Relaxed surfaces of SnInNb2V4 (P4/mmm)

Miller indices refer to the conventional cell with roughly a = 4.5 Å, c = 6.3 Å. A slab's termination, or an adsorbate's site, needn't be the most stable one. Unless it was free, the lattice is the bulk crystal's, which may come from another functional.

A (100) slab (3 In, 6 Nb, 3 Sn and 12 V atoms), relaxed in PBEsol with the first 8 atoms held:
24
Lattice="4.4908 0 0 0 6.3429 0 0 0 26.007" pbc="T T F"
Sn 0 0 11.881
V 2.245 1.58 11.881
Nb 0 3.171 11.881
V 2.245 4.763 11.881
Nb 2.245 0 14.126
V 0 1.58 14.126
In 2.245 3.171 14.126
V 0 4.763 14.126
Sn 0 0 7.098
V 2.245 1.596 7.517
Nb 0 3.171 7.465
V 2.245 4.747 7.517
V 0 1.557 9.546
V 0 4.786 9.546
Nb 2.245 0 9.623
In 2.245 3.171 9.704
Sn 0 0 16.298
Nb 0 3.172 16.407
V 2.245 1.616 16.453
V 2.245 4.727 16.453
Nb 2.245 0 18.516
V 0 1.507 18.512
V 0 4.836 18.513
In 2.245 3.171 18.864

A (112) slab (5 In, 10 Nb, 5 Sn and 20 V atoms), relaxed in PBEsol:
40
Lattice="6.3509 0 0 0 8.9759 0 0 0 23.7644" pbc="T T F"
Sn 6.35 4.483 7.13
In 0.001 8.968 7.171
V 1.64 2.256 7.524
V 4.711 2.254 7.525
Nb 3.176 4.481 7.467
V 1.649 6.706 7.51
V 4.702 6.709 7.509
Nb 3.175 8.968 7.51
Nb 0 2.238 9.61
V 1.566 4.481 9.556
V 4.786 4.481 9.557
Nb 0 6.719 9.617
V 1.568 8.965 9.565
V 4.783 8.966 9.564
Sn 3.175 2.236 9.732
In 3.176 6.723 9.739
V 1.54 2.23 11.878
V 4.811 2.231 11.878
In 0.001 4.476 11.882
Nb 3.175 4.476 11.882
V 1.54 6.723 11.886
V 4.811 6.722 11.887
Sn 0 8.964 11.882
Nb 3.176 8.964 11.882
In 3.176 2.23 14.025
Sn 3.175 6.717 14.032
Nb 0 2.234 14.148
V 1.566 4.472 14.208
V 4.786 4.472 14.207
Nb 0 6.715 14.154
V 1.568 8.963 14.2
V 4.783 8.963 14.201
V 1.64 6.697 16.241
V 4.711 6.699 16.239
V 1.649 2.247 16.255
V 4.702 2.244 16.255
Nb 3.176 4.472 16.298
Nb 3.175 8.961 16.254
Sn 6.35 4.47 16.635
In 0.001 8.961 16.593

A (103) slab (12 In, 24 Nb, 12 Sn and 48 V atoms), relaxed in PBEsol:
96
Lattice="8.9816 0 0 0 14.8908 0 0 0 26.2573" pbc="T T F"
In 2.202 7.333 7.409
Sn 0.038 14.785 7.491
V 6.737 7.174 7.915
V 4.492 14.697 7.948
V 8.946 2.534 8.238
V 2.299 9.969 8.222
Nb 0.018 5.418 8.485
Nb 4.427 5.595 8.536
Nb 2.203 12.855 8.495
Nb 6.821 13.03 8.535
V 2.29 0.583 8.913
V 6.776 0.714 8.91
V 8.95 8.021 8.897
V 4.419 8.178 8.899
In 6.533 3.49 9.021
In 2.41 3.348 9.097
Sn 8.854 10.766 9.133
Sn 4.676 10.945 9.064
V 2.266 6.015 9.835
V 6.704 6.17 9.777
V 4.522 13.623 9.769
V 8.97 13.42 9.885
Nb 6.707 8.883 10.232
Nb 0.058 1.274 10.333
Nb 4.517 1.445 10.262
Nb 2.179 8.74 10.321
V 8.966 3.965 10.607
V 2.27 11.43 10.626
V 4.481 4.161 10.783
V 6.758 11.588 10.759
Sn 8.979 6.679 11.247
Sn 4.487 6.848 11.256
In 2.257 14.135 11.272
In 6.737 14.275 11.27
V 2.328 1.999 11.648
V 6.729 2.114 11.59
V 4.495 9.567 11.599
V 8.895 9.422 11.666
Nb 2.246 4.688 12.211
Nb 6.752 4.755 12.175
Nb 0 12.118 12.226
Nb 4.48 12.2 12.176
V 6.764 7.487 12.637
V 4.476 0.041 12.666
V 2.215 7.396 12.67
V 0.024 14.837 12.692
Sn 0.034 2.663 13.092
In 2.209 10.108 13.097
Sn 4.524 2.735 13.167
In 6.701 10.181 13.161
V 8.967 5.357 13.592
V 4.516 5.453 13.566
V 2.272 12.802 13.622
V 6.705 12.894 13.587
Nb 6.736 0.71 14.048
Nb 4.491 8.172 14.033
Nb 2.261 0.644 14.083
Nb 8.972 8.09 14.082
V 6.819 3.399 14.61
V 4.404 10.868 14.591
V 2.239 3.284 14.671
V 0.004 10.722 14.66
In 2.247 6.014 14.988
In 6.749 6.155 14.986
Sn 8.976 13.441 15.002
Sn 4.487 13.611 15.012
V 8.97 1.238 15.475
V 2.268 8.701 15.5
V 6.761 8.859 15.632
V 4.473 1.434 15.652
Nb 4.55 4.126 15.925
Nb 6.668 11.55 15.936
Nb 0.027 3.954 15.997
Nb 2.215 11.407 16.026
V 4.48 6.87 16.373
V 6.755 14.274 16.424
V 0.032 6.665 16.492
V 2.212 14.12 16.481
Sn 4.364 9.523 17.124
In 2.04 1.908 17.24
In 6.9 2.05 17.162
Sn 0.185 9.344 17.194
V 2.286 4.685 17.347
V 6.781 4.816 17.344
V 8.907 12.111 17.359
V 4.457 12.27 17.361
Nb 2.33 7.26 17.723
Nb 8.916 14.693 17.723
Nb 6.694 7.435 17.763
Nb 4.507 14.87 17.774
V 4.453 2.865 18.017
V 6.791 10.321 18.034
V 8.98 5.588 18.312
V 2.243 13.115 18.342
Sn 4.529 5.504 18.767
In 6.691 12.956 18.85

A (211) slab (12 In, 24 Nb, 12 Sn and 48 V atoms), relaxed in PBEsol:
96
Lattice="8.9759 0 0 4.4708 14.8865 0 0 0 26.268" pbc="T T F"
In 11.236 14.071 7.401
Sn 4.518 6.653 7.463
V 8.96 6.522 7.933
V 6.637 13.95 7.923
V 6.802 1.823 8.188
V 4.506 9.299 8.164
Nb 6.686 4.746 8.493
Nb 2.315 4.871 8.53
Nb 4.437 12.165 8.487
Nb 8.993 12.327 8.543
V 8.948 0.003 8.916
V 2.25 7.401 8.865
V 6.739 7.409 8.916
V 8.969 14.816 8.861
In 4.369 2.674 9.106
Sn 9.154 2.777 9.121
Sn 11.072 10.125 9.084
In 6.89 10.203 9.087
V 8.988 5.471 9.773
V 11.186 12.786 9.843
V 6.717 12.919 9.771
V 4.473 5.332 9.87
Nb 2.244 0.74 10.246
Nb 8.989 8.195 10.25
Nb 6.714 0.64 10.315
Nb 4.49 8.076 10.299
V 6.747 3.345 10.631
V 4.477 10.78 10.614
V 2.278 3.444 10.784
V 9.01 10.894 10.768
Sn 6.739 6.05 11.252
In 2.231 6.134 11.266
In 4.468 13.495 11.253
Sn 8.943 13.572 11.265
V 9.014 1.365 11.625
V 6.777 8.804 11.612
V 11.182 8.842 11.647
V 4.425 1.39 11.667
Nb 4.494 4.038 12.218
Nb 8.97 4.056 12.191
Nb 6.725 11.506 12.183
Nb 11.227 11.485 12.204
V 4.511 6.752 12.664
V 8.947 6.791 12.67
V 11.214 14.198 12.672
V 6.688 14.25 12.661
In 6.743 2.021 13.094
Sn 4.513 9.462 13.078
Sn 2.214 2.052 13.186
In 8.961 9.491 13.17
V 6.758 4.722 13.594
V 2.218 4.761 13.6
V 4.509 12.151 13.601
V 8.959 12.202 13.589
Nb 11.211 7.475 14.046
Nb 0.002 0.008 14.079
Nb 4.476 0.028 14.058
Nb 6.735 7.457 14.072
V 4.522 2.671 14.615
V 6.689 10.149 14.638
V 11.278 10.124 14.599
V 8.927 2.71 14.652
In 4.499 5.38 14.998
Sn 8.966 5.464 15.012
Sn 11.229 12.828 14.997
In 6.728 12.906 15.009
V 6.693 0.619 15.496
V 4.45 8.069 15.479
V 8.959 8.169 15.634
V 2.25 0.734 15.65
Nb 8.988 10.875 15.946
Nb 6.715 3.319 16.014
Nb 2.239 3.438 15.964
Nb 4.482 10.773 16.017
V 2.256 6.181 16.394
V 8.986 13.616 16.419
V 6.719 6.041 16.492
V 4.479 13.482 16.491
Sn 6.55 8.736 17.143
In 8.812 1.31 17.178
Sn 4.631 1.389 17.181
In 11.337 8.838 17.16
V 8.967 4.104 17.348
V 6.755 11.509 17.344
V 4.479 4.114 17.398
V 11.201 11.582 17.399
Nb 4.416 6.642 17.733
Nb 11.18 14.073 17.72
Nb 9.021 6.767 17.771
Nb 6.76 14.234 17.776
V 2.22 2.215 18.097
V 8.903 9.691 18.074
V 6.751 4.989 18.331
V 4.559 12.45 18.338
Sn 2.212 4.86 18.801
In 8.936 12.329 18.86

A (113) slab (12 In, 24 Nb, 12 Sn and 48 V atoms), relaxed in PBEsol:
96
Lattice="6.3509 0 0 0 22.8897 0 0 0 25.3393" pbc="T T F"
Sn 3.176 20.445 7.443
Nb 0 20.54 7.72
In 0 13.712 7.81
V 1.475 22.522 8.046
V 4.877 22.522 8.046
In 3.176 1.83 8.124
V 1.269 11.319 8.173
V 5.082 11.32 8.173
Nb 3.176 13.437 8.287
Nb 0 1.769 8.427
Sn 3.176 6.184 8.791
V 1.732 15.61 8.83
V 4.62 15.609 8.83
V 1.52 3.957 8.856
V 4.832 3.958 8.856
Sn 0 17.744 8.922
Nb 0 6.079 9.119
Nb 3.176 17.769 9.102
V 1.506 8.247 9.609
V 4.846 8.247 9.609
V 1.594 19.894 9.636
V 4.757 19.895 9.636
In 3.176 10.476 9.972
Nb 0 10.427 10.131
Nb 3.176 22.066 10.136
V 1.516 12.749 10.173
V 4.835 12.749 10.173
In 0 22.055 10.271
V 1.629 1.362 10.493
V 4.722 1.362 10.493
Nb 0 15.025 10.796
Nb 3.176 3.539 10.904
Sn 0 3.514 11.021
Sn 3.176 14.886 10.955
V 1.612 5.746 11.2
V 4.739 5.746 11.2
V 1.581 17.173 11.215
V 4.77 17.173 11.215
Nb 3.176 7.89 11.756
Nb 0 19.371 11.838
In 0 7.867 11.902
In 3.176 19.325 11.858
V 1.598 10.1 12.197
V 4.754 10.1 12.197
V 1.663 21.553 12.315
V 4.688 21.553 12.315
Sn 0 12.306 12.549
Nb 3.176 12.294 12.555
Nb 0 0.895 12.784
Sn 3.176 0.883 12.79
V 1.513 14.526 13.024
V 4.838 14.526 13.024
V 1.578 3.089 13.142
V 4.773 3.089 13.142
In 3.176 5.322 13.438
Nb 3.176 16.708 13.502
In 0 16.754 13.481
Nb 0 5.299 13.583
V 1.564 7.443 14.14
V 4.788 7.443 14.14
V 1.594 18.905 14.124
V 4.757 18.905 14.124
Sn 3.176 9.675 14.318
Nb 0 9.65 14.435
Sn 0 21.193 14.384
Nb 3.176 21.054 14.543
V 1.547 11.827 14.846
V 4.805 11.827 14.847
In 3.176 14.024 15.068
V 1.66 0.44 15.167
V 4.692 0.44 15.167
Nb 3.176 2.762 15.208
Nb 0 14.013 15.203
In 0 2.713 15.367
V 1.67 4.942 15.73
V 4.681 4.942 15.731
V 1.582 16.184 15.703
V 4.769 16.184 15.703
Nb 3.176 7.11 16.22
Nb 0 18.309 16.237
Sn 3.176 18.335 16.418
Sn 0 7.005 16.549
V 1.656 9.231 16.483
V 4.695 9.232 16.484
V 1.444 20.469 16.509
V 4.907 20.469 16.509
Nb 3.176 11.42 16.912
Nb 0 22.642 17.052
V 1.906 1.87 17.166
V 4.445 1.87 17.166
In 0.001 11.359 17.216
V 1.702 13.557 17.294
V 4.65 13.556 17.293
In 3.176 22.367 17.529
Nb 3.176 15.539 17.619
Sn 0 15.634 17.896
